Relaxed structures: Si0.84375Ge0.15625/Si0.875Sn0.125 on Si(110)

Each layer is strained to the substrate's lattice, and an alloy is one quasirandom cell.

A superlattice of the two layers (Ge10Si110Sn8), relaxed in r2SCAN:
128
Lattice="7.682 0 0 0 10.864 0 0 0 31.4592" pbc="T T T"
Si 0.044 0.052 0.959
Si 3.82 0.092 1.002
Si 1.949 3.988 1.033
Ge 5.737 4.012 0.991
Si 3.813 5.404 0.959
Si 1.955 9.533 1.008
Si 0.032 5.296 1.127
Ge 5.758 9.633 1.157
Si 0.037 1.387 2.9
Si 0.024 6.766 2.948
Si 3.827 6.758 2.897
Si 1.931 8.148 2.925
Si 5.763 8.077 2.94
Si 3.818 1.357 2.972
Si 1.943 2.733 3.001
Si 5.753 2.668 2.962
Ge 0.033 0 4.852
Si 1.917 4.098 4.9
Si 5.773 4.073 4.858
Si 0.003 5.448 4.896
Si 3.846 5.432 4.862
Ge 5.749 9.44 4.889
Si 1.941 9.452 4.876
Si 3.819 10.821 4.851
Ge 3.834 1.345 6.799
Si 0.012 1.369 6.817
Si 1.904 2.746 6.818
Si 5.784 2.717 6.782
Si 0.01 6.776 6.836
Si 3.837 6.769 6.812
Si 1.926 8.138 6.821
Si 5.762 8.098 6.845
Si 0.025 0.02 8.748
Si 3.816 5.438 8.75
Si 3.817 0 8.774
Si 1.923 4.07 8.755
Ge 5.762 4.066 8.755
Si 0.028 5.44 8.764
Si 1.919 9.495 8.753
Ge 5.765 9.497 8.769
Si 0.011 1.373 10.671
Si 3.828 1.353 10.693
Si 1.924 2.727 10.681
Si 5.757 2.694 10.715
Si 0.01 6.774 10.692
Si 3.831 6.768 10.691
Si 1.921 8.141 10.684
Si 5.761 8.096 10.692
Ge 0.029 0.02 12.64
Si 1.916 4.067 12.609
Si 5.762 4.061 12.634
Si 0.001 5.422 12.613
Si 3.837 5.42 12.634
Si 1.94 9.473 12.616
Ge 5.737 9.476 12.626
Si 3.81 10.861 12.608
Si 0.005 6.775 14.537
Si 1.921 8.141 14.548
Si 0.007 1.378 14.613
Ge 3.825 1.352 14.577
Si 5.776 2.726 14.577
Si 1.898 2.758 14.553
Si 3.83 6.766 14.578
Si 5.755 8.101 14.566
Si 1.912 4.109 16.466
Si 5.761 4.084 16.492
Si 3.853 5.434 16.524
Si 7.661 5.447 16.473
Si 1.908 9.481 16.484
Si 5.764 9.478 16.454
Si 3.849 10.807 16.515
Si 7.663 10.847 16.518
Si 1.921 2.616 18.252
Si 1.913 8.056 18.349
Si 3.865 1.365 18.38
Si 7.644 1.371 18.427
Si 5.742 2.758 18.431
Si 7.628 6.793 18.395
Si 5.754 8.214 18.414
Si 3.878 6.793 18.46
Si 7.575 5.4 20.264
Si 5.741 9.675 20.268
Si 3.916 0.209 20.409
Si 7.603 0.165 20.444
Sn 1.941 3.967 20.379
Si 5.721 4.039 20.434
Sn 1.939 9.515 20.431
Si 3.92 5.518 20.451
Sn 0.062 6.661 22.438
Sn 5.665 8.331 22.404
Si 3.874 1.363 22.487
Si 7.641 1.358 22.492
Si 5.759 2.765 22.469
Si 3.791 6.689 22.489
Si 1.914 2.647 22.56
Si 2.039 8.16 22.568
Si 0 0.02 24.459
Si 3.85 0.039 24.472
Si 1.936 4.03 24.469
Si 5.739 4.032 24.457
Si 3.852 5.403 24.463
Si 1.942 9.519 24.465
Si 7.666 5.309 24.562
Si 5.756 9.608 24.554
Si 1.936 2.631 26.31
Si 1.921 8.068 26.318
Si 3.851 1.373 26.391
Si 7.666 1.385 26.389
Si 5.735 2.736 26.408
Si 3.873 6.785 26.396
Si 7.643 6.786 26.382
Si 5.756 8.197 26.398
Si 7.574 5.438 28.286
Si 5.751 9.642 28.267
Si 7.608 0.146 28.39
Si 3.921 0.168 28.386
Sn 1.936 4.006 28.413
Si 5.73 4.055 28.392
Si 3.928 5.534 28.409
Sn 1.937 9.49 28.427
Si 7.646 1.348 30.432
Si 3.881 1.357 30.445
Si 5.766 2.756 30.407
Sn 5.666 8.341 30.428
Sn 0.06 6.667 30.48
Si 3.796 6.694 30.455
Si 1.919 2.631 30.562
Si 2.043 8.158 30.579
